Relaxed structures: amorphous SiO2/HfO2 with an oxide layer of 75% Zr and 25% V

Each slab has the added oxide between SiO2 below and HfO2 above. Learned potentials melted, quenched and relaxed it. DFT then relaxed only its middle, for up to 12 steps.

A slab (Hf24O113Si24V2Zr6), relaxed in r2SCAN:
169
Lattice="10.5 0 0 0 10.5 0 0 0 29" pbc="T T F"
O 0.204 5.249 5.029
O 2.096 7.242 5.162
O 9.776 2.42 5.283
O 7.091 1.838 5.429
O 10 7.893 5.384
O 7.37 8.236 5.367
O 4.869 7.239 5.498
O 8.949 10.359 5.492
Si 0.604 6.722 5.649
Si 8.625 1.405 5.915
Si 10.411 3.842 5.865
O 4.255 3.054 6.034
Si 3.409 7.758 6.006
Si 8.78 8.806 5.965
O 3.461 9.398 6.031
Si 6.324 7.329 6.219
Si 5.748 2.313 6.316
O 1.421 3.504 6.448
O 7.015 5.874 6.409
O 5.224 0.851 6.838
O 9.135 4.276 6.778
O 2.651 1.291 7.024
Si 2.862 2.906 6.955
Si 3.783 0.12 7.062
O 6.499 3.457 7.188
Si 7.624 4.631 7.232
O 0.657 6.54 7.266
O 3.221 7.095 7.485
O 8.755 1.414 7.558
O 8.639 8.682 7.614
O 6.136 8.044 7.683
Si 1.826 6.92 8.308
O 3.176 3.6 8.414
O 3.758 9.966 8.523
Si 7.291 8.768 8.573
O 7.843 4.937 8.796
O 7.026 10.352 8.821
Si 8.084 1.083 9.002
O 1.773 8.307 9.182
O 2.009 5.729 9.373
O 7.32 2.405 9.548
Si 2.888 9.335 9.727
Si 2.93 4.46 9.774
O 7.528 7.872 9.871
Si 7.849 3.868 9.995
O 9.204 0.728 10.113
O 4.416 4.874 10.268
O 9.271 3.878 10.723
O 2.243 10.461 10.773
O 4.025 8.931 10.935
O 2.199 3.739 11.04
O 9.882 8.812 10.968
O 6.908 4.524 11.142
Si 8.389 8.127 11.221
Si 9.266 10.276 11.423
Si 5.401 4.962 11.549
O 4.402 1.139 11.766
O 7.815 9.571 11.816
Si 3.526 10.295 11.795
O 8.477 6.768 12.024
O 5.426 6.416 12.169
Zr 9.095 4.957 12.388
Si 1.448 4.026 12.458
O 0.541 5.353 12.495
O 4.987 3.804 12.636
O 9.926 0.458 12.692
O 6.872 1.79 12.686
O 0.369 2.855 12.792
V 5.348 2.109 12.932
Zr 4.725 7.855 13.348
O 3.577 9.763 13.333
Si 10.499 1.562 13.708
O 2.469 4.086 13.728
O 3.181 6.638 13.656
O 8.041 4.046 13.813
O 6.849 8.004 13.797
O 1.342 0.962 14.359
O 4.874 1.731 14.588
Si 2.84 5.399 14.616
O 9.409 1.998 14.821
O 9.429 7.07 14.949
V 7.785 7.621 15.148
Zr 2.994 0.384 15.194
Si 8.453 3.286 15.182
O 4.782 7.984 15.314
O 4.209 5.009 15.505
O 1.749 5.745 15.766
O 9.382 4.391 15.939
O 7.046 6.264 15.969
O 7.184 2.773 16.102
O 7.729 8.902 16.249
Zr 4.956 3.127 16.309
O 2.508 9.42 16.29
O 3.165 2.031 16.405
Zr 10.364 5.99 16.456
Hf 5.104 6.59 16.602
O 5.687 4.841 17.73
O 9.019 6.978 17.875
O 8.814 0.352 18.016
O 5.446 2.419 18.024
O 0.548 4.536 18.038
O 3.654 7.152 17.96
O 1.071 7.281 18.047
O 6.347 0.137 18.171
O 1.121 0.344 18.183
O 3.271 3.858 18.17
O 6.281 7.43 18.173
O 3.612 0.28 18.259
Hf 7.541 1.924 18.338
Hf 2.368 9.113 18.308
Hf 7.632 9.138 18.294
O 8.32 3.828 18.359
Hf 2.502 1.94 18.479
Hf 7.556 5.637 18.483
Hf 2.31 5.593 18.576
Zr 10.201 0.337 19.601
Hf 4.923 3.814 19.625
Hf 5.025 0.331 19.693
Hf 10.027 3.861 19.696
Hf 10.244 7.314 19.675
O 9.085 8.987 19.71
O 9.059 2.035 19.834
Hf 4.949 7.349 19.772
O 3.816 8.982 19.826
O 3.806 2.09 20.027
O 1.075 2.265 19.973
O 3.816 5.582 19.979
O 9.029 5.653 20.006
O 6.432 2.08 20.142
O 6.365 5.548 20.128
O 1.111 9.025 20.058
O 6.375 9.05 20.143
O 1.131 5.663 20.196
O 5.228 0.339 21.794
O 10.479 0.34 21.793
O 5.228 3.839 21.796
O 10.479 3.838 21.791
O 5.229 7.338 21.792
O 10.478 7.344 21.792
O 2.507 0.343 21.988
O 7.757 0.336 21.993
O 2.507 3.842 21.989
O 7.755 3.835 21.989
O 2.506 7.344 21.985
O 7.756 7.34 21.991
Hf 1.393 2.092 22.276
Hf 6.641 2.086 22.279
Hf 1.392 5.593 22.273
Hf 6.642 5.587 22.278
Hf 1.389 9.093 22.274
Hf 6.642 9.088 22.279
Hf 3.976 0.34 23.379
Hf 9.229 0.338 23.381
Hf 3.978 3.841 23.381
Hf 9.229 3.837 23.377
Hf 3.976 7.341 23.376
Hf 9.229 7.34 23.379
O 0.024 2.091 23.749
O 0.025 5.593 23.746
O 0.02 9.093 23.748
O 5.267 9.088 23.747
O 2.831 2.092 23.805
O 5.273 2.088 23.753
O 8.082 2.089 23.806
O 2.832 5.593 23.8
O 5.275 5.592 23.752
O 8.084 5.587 23.801
O 2.825 9.092 23.804
O 8.077 9.089 23.812

A slab (Hf24O113Si24V2Zr6), relaxed in r2SCAN:
169
Lattice="10.5 0 0 0 10.5 0 0 0 29" pbc="T T F"
O 7.592 0.254 5.044
O 5.003 0.852 5.034
O 8.409 8.034 5.049
O 2.281 0.068 5.32
O 10.147 10.115 5.27
O 7.334 5.437 5.421
O 4.732 4.597 5.484
O 6.743 2.852 5.589
Si 8.635 9.6 5.571
Si 6.46 1.243 5.704
Si 3.574 0.929 5.832
O 3.147 2.494 5.787
O 2.041 4.934 5.757
O 9.927 5.965 5.854
Si 8.407 6.592 5.88
Si 6.264 4.363 6.039
Si 3.355 4.049 6.172
Si 0.918 10.482 6.218
Si 0.693 5.272 6.625
O 0.814 1.424 6.941
O 8.428 9.501 7.181
O 3.861 0.274 7.308
O 6.341 0.931 7.297
O 0.218 3.897 7.29
O 7.872 6.981 7.372
O 0.94 9.397 7.422
O 5.873 8.886 7.487
O 6.105 4.55 7.671
O 3.555 4.084 7.798
O 1.153 6.205 7.853
Si 7.405 8.448 7.876
Si 5.293 10.36 7.949
Si 0.314 2.493 8.031
O 9.287 2.164 8.424
Si 4.897 4.13 8.711
Si 1.035 9.439 9.033
O 1.365 2.361 9.293
O 5.113 2.638 9.251
Si 1.307 6.547 9.408
O 5.288 0.03 9.534
O 7.59 8.726 9.466
O 2.439 10.214 9.524
O 0.659 8.013 9.641
O 0.163 0.088 9.832
O 2.85 6.743 9.804
Si 8.642 2.32 9.949
O 4.764 5.039 10.021
O 5.359 7.542 9.968
Si 1.549 0.969 10.117
O 8.318 3.903 10.116
Si 5.66 1.46 10.185
O 7.264 1.533 10.256
O 0.575 5.44 10.33
O 7.743 6.387 10.274
Si 4.261 6.5 10.516
Si 6.876 7.732 10.515
Si 8.002 5.09 11.143
O 9.603 1.915 11.202
O 4.849 1.501 11.57
O 2.054 1.317 11.657
Si 0.381 5.229 11.94
O 4.194 6.67 12.128
O 6.801 8.037 12.091
O 6.796 4.803 12.186
O 9.239 5.304 12.232
O 0.728 3.745 12.427
Si 3.547 1.469 12.512
O 1.2 6.428 12.668
Zr 0.053 1.898 12.912
O 3.483 2.829 13.342
O 3.613 0.209 13.49
Zr 5.869 7.243 13.649
Zr 2.845 6.66 13.827
O 10.382 10.424 13.794
Zr 7.572 4.118 13.935
O 8.973 2.593 14.05
O 4.191 8.24 14.238
O 6.039 3.062 14.433
O 2.105 4.82 14.403
O 4.511 5.545 14.412
O 7.163 6.03 14.691
O 1.089 2.491 14.752
O 6.945 8.701 14.822
Hf 4.248 3.606 14.983
Si 0.143 9.845 15.274
Zr 3.738 9.954 15.318
V 1.217 4.092 15.587
O 1.741 10.097 15.599
O 7.602 0.639 15.706
O 2.128 7.245 15.695
O 10.316 8.338 15.874
O 3.556 1.438 16.007
O 8.086 4.092 16.017
Hf 8.783 2.149 16.096
V 6.976 9.643 16.212
O 10.153 0.549 16.302
O 0.19 5.536 16.303
Hf 1.583 1.489 16.569
O 2.511 3.66 16.581
Hf 6.727 5.77 16.648
Si 0.761 7.123 16.555
O 5.536 7.372 16.648
O 5.41 10.223 16.578
O 0.039 3.075 16.793
O 5.35 4.313 16.789
O 3.361 9.418 17.616
O 7.76 9.189 17.701
O 8.27 5.823 18.034
O 8.513 2.646 18.115
Hf 9.7 4.349 18.149
O 3.255 5.851 18.145
O 0.846 7.064 18.195
Zr 4.282 7.717 18.255
O 1.323 1.398 18.493
O 3.87 2.458 18.534
Hf 4.397 0.393 18.604
Hf 4.581 4.345 18.658
O 5.732 6.187 18.85
O 6.273 0.976 19.078
O 0.838 4.243 19.276
O 5.4 9.126 19.319
Hf 1.955 6.056 19.654
Hf 7.351 9.523 19.682
Hf 7.491 2.355 19.801
Hf 2.241 2.457 19.805
O 6.179 3.926 19.782
Hf 7.363 5.843 19.875
O 8.696 4.249 20.175
O 3.258 7.478 20.155
O 8.141 7.7 20.223
O 8.494 0.618 20.296
O 3.35 0.753 20.276
O 3.213 4.313 20.259
O 2.033 2.433 21.907
O 7.282 2.437 21.918
O 2.03 5.937 21.911
O 7.277 5.939 21.924
O 2.029 9.428 21.907
O 7.276 9.432 21.92
O 4.562 2.432 22.108
O 9.809 2.434 22.112
O 4.56 5.933 22.105
O 9.806 5.934 22.112
O 4.558 9.43 22.113
O 9.805 9.43 22.116
Hf 3.448 0.681 22.39
Hf 8.697 0.682 22.401
Hf 3.446 4.182 22.39
Hf 8.694 4.183 22.404
Hf 3.443 7.681 22.392
Hf 8.69 7.682 22.406
Hf 0.786 2.43 23.495
Hf 6.031 2.431 23.502
Hf 0.781 5.931 23.497
Hf 6.026 5.931 23.505
Hf 0.785 9.428 23.497
Hf 6.03 9.43 23.505
O 2.079 0.679 23.861
O 4.884 0.683 23.924
O 7.326 0.684 23.873
O 10.139 0.682 23.924
O 2.08 4.178 23.864
O 4.883 4.184 23.921
O 7.326 4.179 23.879
O 10.139 4.184 23.926
O 2.08 7.684 23.871
O 4.883 7.678 23.924
O 7.326 7.686 23.884
O 10.137 7.679 23.928

A slab (Hf24O113Si24V2Zr6), relaxed in r2SCAN:
169
Lattice="10.5 0 0 0 10.5 0 0 0 30" pbc="T T F"
O 1.678 7.81 5.436
O 2.26 10.498 5.668
O 1.025 2.388 5.878
O 1.518 5.007 5.933
O 9.948 6.637 5.901
O 4.038 8.484 6.088
O 7.526 5.428 6.207
Si 1.042 6.544 6.217
Si 2.509 8.99 6.194
Si 2.102 1.363 6.544
O 3.497 2.172 6.533
O 5.747 3.474 6.608
O 9.637 4.157 6.626
O 5.216 6.1 6.568
O 5.687 0.768 6.693
Si 0.705 3.779 6.653
Si 9.001 5.64 6.755
Si 4.978 2.168 7.148
Si 6.244 4.941 7.054
Si 4.938 7.596 7.096
O 6.199 8.6 7.368
O 2.074 9.091 7.746
O 1.365 6.654 7.816
Si 6.011 10.142 7.835
O 1.629 1.094 8.092
O 8.922 6.267 8.247
O 0.963 3.523 8.255
O 7.383 0.137 8.503
O 4.189 7.248 8.464
O 9.574 1.588 8.552
O 6.573 4.87 8.661
Si 1.471 7.997 8.742
O 4.911 2.234 8.791
Si 0.591 2.062 8.895
O 4.709 10.22 8.86
O 10.448 8.305 9.169
Si 8.236 1.189 9.371
O 7.462 2.58 9.497
Si 9.438 7.087 9.526
Si 4.621 0.997 9.897
Si 6.875 3.979 9.977
Si 3.888 7.405 10.026
O 2.32 7.806 10.093
O 8.225 7.76 10.366
O 0.896 2.18 10.455
O 4.232 5.938 10.47
O 10.14 6.052 10.59
O 3.282 1.296 10.763
O 8.421 0.612 10.879
O 5.569 3.708 10.876
O 7.93 4.716 10.945
O 4.705 8.453 10.905
O 5.625 0.417 11.095
O 2.971 3.849 11.083
Si 2.253 2.441 11.313
Si 4.342 4.64 11.361
Si 9.208 5.318 11.703
Si 5.484 9.47 11.861
Si 8.297 8.073 11.964
O 6.854 8.71 12.308
O 9.38 9.229 12.325
Si 8.905 0.299 12.404
O 10.025 4.156 12.454
O 10.019 1.393 12.696
O 8.622 6.581 12.68
O 1.703 2.549 12.838
O 4.653 5.175 12.818
Si 0.123 2.799 13.184
O 4.682 9.628 13.271
O 7.908 0.438 13.698
O 10.262 3.021 14.722
Hf 4.562 5.455 14.708
O 2.839 6.605 14.724
O 3.571 3.771 14.918
O 8.579 8.394 14.95
V 5.145 9.128 14.912
O 6.536 4.915 14.992
O 5.779 7.434 15.013
Si 7.627 0.634 15.297
Zr 7.766 6.7 15.355
O 7.55 2.222 15.613
O 0.14 7.131 15.556
O 6.191 10.38 15.596
O 3.851 9.204 15.799
V 1.625 6.416 15.888
O 1.321 4.73 16.338
O 8.594 0.088 16.513
Zr 10.16 3.453 16.62
Zr 6.557 3.645 16.593
Zr 9.789 8.811 16.618
O 0.955 9.853 16.605
Zr 3.078 3.3 16.733
O 8.52 4.79 16.653
O 1.34 2.161 16.825
O 4.904 2.271 16.813
O 4.721 5.005 16.868
O 8.009 7.322 17.202
O 2.203 6.996 17.348
Hf 1.415 0.543 18.141
O 9.621 2.24 18.208
Zr 4.944 0.937 18.398
O 6.813 2.098 18.365
O 10.258 7.298 18.409
O 3.101 1.876 18.452
O 6.702 4.635 18.535
O 3.159 9.949 18.503
O 2.904 4.44 18.605
O 9.992 9.985 18.612
O 6.579 10.062 18.631
O 10.232 4.74 18.654
Hf 8.47 5.969 18.674
Hf 8.316 0.718 18.799
Hf 4.788 5.678 18.802
Hf 1.423 6.043 19.066
O 6.03 7.155 19.067
O 3.389 6.886 19.536
O 1.178 2.058 19.984
O 4.916 2.042 20.123
Hf 2.947 3.074 20.136
Hf 10.055 3.247 20.104
Hf 6.675 3.257 20.126
O 8.377 7.401 20.139
Hf 10.085 8.576 20.116
Hf 6.654 8.678 20.11
Hf 2.983 8.752 20.135
O 8.358 2.047 20.404
O 4.885 4.575 20.523
O 8.339 4.634 20.518
O 1.217 7.4 20.477
O 1.317 9.899 20.519
O 1.364 4.565 20.63
O 4.823 9.569 20.604
O 8.346 9.913 20.556
O 3.081 3.432 22.245
O 6.584 3.433 22.246
O 10.084 3.434 22.248
O 3.083 8.682 22.234
O 6.58 8.685 22.235
O 10.084 8.688 22.233
O 3.082 0.709 22.429
O 6.583 0.709 22.432
O 10.083 0.713 22.43
O 3.083 5.956 22.44
O 6.584 5.957 22.438
O 10.084 5.959 22.428
Hf 1.332 4.842 22.729
Hf 4.833 4.843 22.73
Hf 8.334 4.842 22.73
Hf 1.332 10.094 22.716
Hf 4.831 10.093 22.714
Hf 8.333 10.096 22.715
Hf 3.083 2.175 23.824
Hf 6.583 2.175 23.826
Hf 10.083 2.175 23.828
Hf 3.083 7.431 23.821
Hf 6.584 7.431 23.821
Hf 10.084 7.43 23.815
O 1.333 1.025 24.247
O 4.831 1.026 24.245
O 8.333 1.026 24.249
O 1.334 3.468 24.201
O 4.832 3.468 24.199
O 8.332 3.468 24.203
O 1.332 8.721 24.187
O 4.831 8.722 24.188
O 8.329 8.721 24.184
O 1.328 6.281 24.25
O 4.833 6.281 24.253
O 8.337 6.282 24.25

A slab (Hf24O113Si24V2Zr6), relaxed in r2SCAN:
169
Lattice="10.5 0 0 0 10.5 0 0 0 30" pbc="T T F"
O 5.72 2.302 5.541
O 0.426 2.668 5.476
O 3.056 2.138 5.598
O 8.345 2.953 5.628
O 6.562 4.777 6.106
Si 6.883 3.196 6.236
Si 9.728 3.36 6.336
Si 4.426 1.811 6.389
Si 1.737 2.535 6.431
O 4.343 6.039 6.431
O 10.031 4.957 6.461
O 3.531 8.483 6.509
O 1.696 6.511 6.609
O 4.562 0.267 6.765
Si 3.181 6.99 7.011
O 1.871 3.975 7.2
Si 5.746 5.693 7.155
Si 0.891 5.282 7.301
O 1.403 1.349 7.508
O 6.633 6.939 7.643
Si 4.098 9.515 7.632
O 4.299 2.592 7.812
O 6.863 2.815 7.831
O 9.836 2.84 7.891
O 9.449 0.381 8.365
Si 0.095 1.511 8.463
O 5.412 4.876 8.517
O 5.341 8.984 8.521
Si 5.512 3.273 8.631
O 3.284 7.019 8.645
O 7.892 8.933 8.693
O 0.522 5.616 8.84
Si 6.588 8.017 8.847
O 2.936 9.624 8.783
Si 8.475 10.226 9.453
Si 2.69 8.26 9.59
O 1.106 8.009 9.772
O 7.491 0.909 9.95
O 0.541 1.767 9.989
Si 0.433 6.58 10.074
O 5.688 2.735 10.17
O 6.333 7.271 10.276
O 9.408 6.819 10.504
O 9.178 9.623 10.752
Si 6.912 2.014 10.985
O 3.309 8.478 11.046
O 1.239 5.782 11.235
O 7.928 3.194 11.478
Si 0.784 1.707 11.58
Si 6.274 6.926 11.869
O 0.654 0.142 12.038
O 3.676 4.995 11.951
O 2.244 2.164 12.084
Si 9.162 6.903 12.112
Si 9.861 9.697 12.197
O 6.544 1.121 12.326
O 10.299 2.798 12.321
O 6.127 5.36 12.352
Si 2.26 5.588 12.428
O 9.384 5.354 12.538
O 7.689 7.406 12.47
Si 9.006 3.761 12.581
O 5.117 7.74 12.619
Si 3.606 8.293 12.616
O 10.116 8.141 12.656
Si 4.809 4.804 13.149
O 2.54 7.09 13.088
O 8.878 0.026 13.178
Si 7.358 0.383 13.547
O 4.717 3.24 13.644
O 1.837 4.706 13.732
O 3.421 9.477 13.656
Zr 2.4 2.65 13.977
O 8.473 3.664 14.091
O 6.672 9.614 14.235
O 0.89 1.315 14.524
O 4.404 5.622 14.477
O 7.318 1.48 14.802
O 3.624 1.321 14.867
O 0.537 6.954 15.213
Zr 5.443 2.03 15.26
Zr 2.667 6.354 15.257
Hf 3.597 9.862 15.647
O 8.395 7.549 15.765
Zr 8.193 3.362 15.996
O 3.461 7.962 15.966
V 0.833 1.578 16.212
O 1.863 2.856 16.161
Zr 7.392 9.273 16.166
O 6.146 3.479 16.269
V 9.79 6.71 16.28
O 5.434 0.045 16.436
O 9.688 2.2 16.427
O 9.202 5.065 16.534
O 1.983 0.077 16.619
O 2.099 5.326 16.744
O 8.989 10.143 16.654
O 10.237 6.951 17.931
O 6.967 8.924 18.165
O 0.539 1.34 18.298
O 3.932 1.209 18.435
O 7.626 3.784 18.383
O 7.416 1.018 18.475
O 4.067 3.888 18.498
O 7.393 6.322 18.462
O 4.111 6.388 18.452
O 3.884 9.2 18.451
Hf 9.322 0.1 18.625
Hf 2.425 5.115 18.637
O 0.474 9.334 18.589
Hf 5.595 0.012 18.743
O 0.464 4.238 18.654
Zr 2.214 0.005 18.798
Hf 9.133 5.197 18.816
Hf 5.724 5.216 18.852
O 2.006 6.739 19.803
Hf 3.915 7.822 19.92
Hf 7.373 7.813 19.917
Hf 3.955 2.54 19.999
Hf 7.478 2.486 19.977
Hf 0.488 2.693 19.98
Hf 0.356 7.904 19.955
O 9.293 1.497 20.138
O 5.689 1.433 20.248
O 9.206 6.692 20.229
O 9.013 9.256 20.243
O 2.161 1.455 20.252
O 5.692 6.668 20.304
O 2.273 3.957 20.433
O 5.794 3.955 20.422
O 5.678 9.212 20.385
O 9.146 3.969 20.466
O 2.215 9.176 20.454
O 0.436 2.821 22.093
O 3.939 2.821 22.089
O 7.446 2.819 22.093
O 0.436 8.072 22.082
O 3.938 8.073 22.083
O 7.442 8.068 22.084
O 0.436 0.099 22.276
O 3.94 0.099 22.279
O 7.439 0.096 22.274
O 0.434 5.346 22.284
O 3.936 5.345 22.286
O 7.439 5.345 22.285
Hf 2.184 4.232 22.575
Hf 5.687 4.233 22.576
Hf 9.187 4.228 22.579
Hf 2.186 9.485 22.563
Hf 5.688 9.482 22.566
Hf 9.188 9.479 22.562
Hf 0.436 1.564 23.672
Hf 3.939 1.568 23.671
Hf 7.44 1.561 23.672
Hf 0.435 6.82 23.668
Hf 3.935 6.821 23.669
Hf 7.437 6.818 23.671
O 2.189 2.858 24.046
O 5.686 2.859 24.046
O 2.184 8.112 24.035
O 5.683 8.113 24.041
O 9.187 8.111 24.041
O 2.187 0.417 24.091
O 5.692 0.417 24.095
O 9.186 0.412 24.092
O 9.188 2.856 24.054
O 2.184 5.671 24.099
O 5.687 5.673 24.098
O 9.185 5.669 24.102

A slab (Hf24O113Si24V2Zr6), relaxed in r2SCAN:
169
Lattice="10.5 0 0 0 10.5 0 0 0 30" pbc="T T F"
O 8.34 2.939 5.471
O 9.342 5.638 5.71
O 2.795 9.296 5.901
O 0.24 7.899 6.034
O 4.373 0.968 6.059
O 0.444 3.66 6.069
Si 9.357 4.074 6.157
O 2.63 5.498 6.175
O 7.881 7.636 6.431
O 5.598 9.187 6.481
O 5.832 3.13 6.599
Si 9.432 7.019 6.578
Si 4.148 9.952 6.606
O 2.979 3.093 6.676
Si 1.805 4.212 6.801
O 5.072 6.774 6.768
Si 1.552 8.604 6.774
Si 4.413 2.364 6.907
Si 7.42 2.819 6.879
Si 6.339 7.835 7.045
Si 3.541 6.37 7.223
O 8.438 3.956 7.555
O 2.469 7.542 7.638
O 0.802 9.751 7.637
O 7.462 1.465 7.812
O 9.897 6.681 8.118
O 3.784 10.035 8.199
O 1.189 4.68 8.257
O 4.423 2.023 8.495
O 3.766 5.393 8.498
O 6.7 7.83 8.623
Si 0.62 0.262 8.877
O 9.77 1.144 8.863
O 1.883 1.278 8.877
Si 3.447 0.871 9.06
Si 0.252 5.694 9.118
Si 8.202 1.289 9.267
O 7.879 2.684 9.986
Si 4.207 5.547 10.061
O 5.771 5.915 10.124
O 1.083 6.602 10.149
O 9.736 4.956 10.167
Si 6.6 7.304 10.166
O 0.702 9.803 10.155
O 7.917 0.095 10.343
O 3.797 0.537 10.567
O 3.955 4.125 10.793
O 3.471 6.777 10.837
O 8.041 6.881 10.769
O 5.905 8.378 11.176
Si 8.836 5.591 11.366
Si 7.533 2.889 11.539
Si 1.972 6.877 11.456
Si 0.796 9.699 11.749
O 5.968 2.624 11.769
Si 8.344 0.161 11.945
O 7.887 4.396 11.942
Si 3.433 0.618 12.13
Si 4.559 3.363 12.093
O 1.444 8.261 12.102
O 1.865 0.253 12.344
O 8.382 1.746 12.347
O 9.773 9.96 12.264
O 3.601 2.158 12.583
Si 5.796 9.109 12.631
O 1.976 5.841 12.692
O 9.592 6.083 12.713
O 7.182 9.961 12.81
O 4.487 10.069 12.784
O 4.805 4.407 13.287
O 5.749 8.108 13.899
Si 1.906 5.607 14.282
O 1.645 4.026 14.487
O 7.211 5.759 14.652
Zr 9.239 6.14 14.653
O 2.435 1.163 14.797
O 10.427 10.478 14.995
Zr 5.637 4.301 15.069
O 3.252 6.075 15.125
O 0.743 6.443 15.066
O 8.577 7.943 15.196
O 7.118 2.945 15.538
Zr 6.448 7.477 15.613
V 1.5 0.126 15.667
Zr 2.325 3.045 16.029
O 4.258 3.188 15.987
O 2.379 9.173 15.999
O 9.137 4.516 16.173
Hf 9.042 9.685 16.325
O 5.673 5.604 16.611
Zr 2.923 7.322 16.659
O 4.756 8.196 16.728
O 9.083 1.649 16.811
V 8.265 3.161 16.768
O 7.136 9.032 16.845
O 1.304 1.389 16.955
O 0.029 8.767 16.993
O 1.549 4.323 17.409
O 7.012 3.303 18.203
O 1.548 7.062 18.334
O 3.921 6.511 18.389
Hf 5.774 8.987 18.413
O 6.76 0.295 18.528
O 9.307 10.296 18.515
O 4.273 0.046 18.59
Hf 0.058 1.573 18.612
O 9.57 3.503 18.555
Hf 5.523 5.279 18.632
O 6.589 7.028 18.59
O 4.383 3.468 18.7
Hf 0.321 5.219 18.738
O 9.482 6.834 18.698
Hf 5.479 1.752 19.013
Zr 0.246 8.656 19.005
O 1.295 10.493 19.125
O 1.482 2.531 19.612
Hf 8.046 0.023 20.129
Hf 8.204 3.5 20.119
O 6.983 5.118 20.134
Hf 2.922 6.9 20.101
Hf 8.03 6.964 20.081
Hf 2.99 10.241 20.142
Hf 2.988 3.565 20.175
O 1.719 5.212 20.187
O 6.976 8.817 20.163
O 1.762 8.527 20.443
O 4.273 8.617 20.407
O 9.467 1.644 20.478
O 6.864 1.857 20.462
O 4.073 1.659 20.587
O 9.518 5.107 20.587
O 4.3 5.277 20.591
O 9.435 8.697 20.604
O 3.089 3.433 22.241
O 8.341 3.433 22.231
O 3.09 6.932 22.242
O 8.341 6.932 22.231
O 3.089 10.434 22.242
O 8.34 10.434 22.232
O 0.368 3.43 22.431
O 5.615 3.428 22.436
O 0.368 6.93 22.43
O 5.615 6.927 22.435
O 0.367 10.428 22.433
O 5.615 10.428 22.436
Hf 4.502 1.679 22.728
Hf 9.754 1.679 22.716
Hf 4.502 5.178 22.728
Hf 9.754 5.179 22.716
Hf 4.503 8.678 22.727
Hf 9.755 8.678 22.716
Hf 1.837 3.428 23.824
Hf 7.091 3.427 23.818
Hf 1.837 6.928 23.823
Hf 7.091 6.927 23.817
Hf 1.837 10.427 23.824
Hf 7.091 10.427 23.818
O 0.691 1.678 24.244
O 3.131 1.682 24.201
O 5.944 1.677 24.249
O 8.384 1.681 24.188
O 0.69 5.179 24.245
O 3.131 5.178 24.2
O 5.944 5.178 24.249
O 8.384 5.18 24.186
O 0.69 8.677 24.246
O 3.132 8.681 24.198
O 5.944 8.677 24.249
O 8.383 8.68 24.186
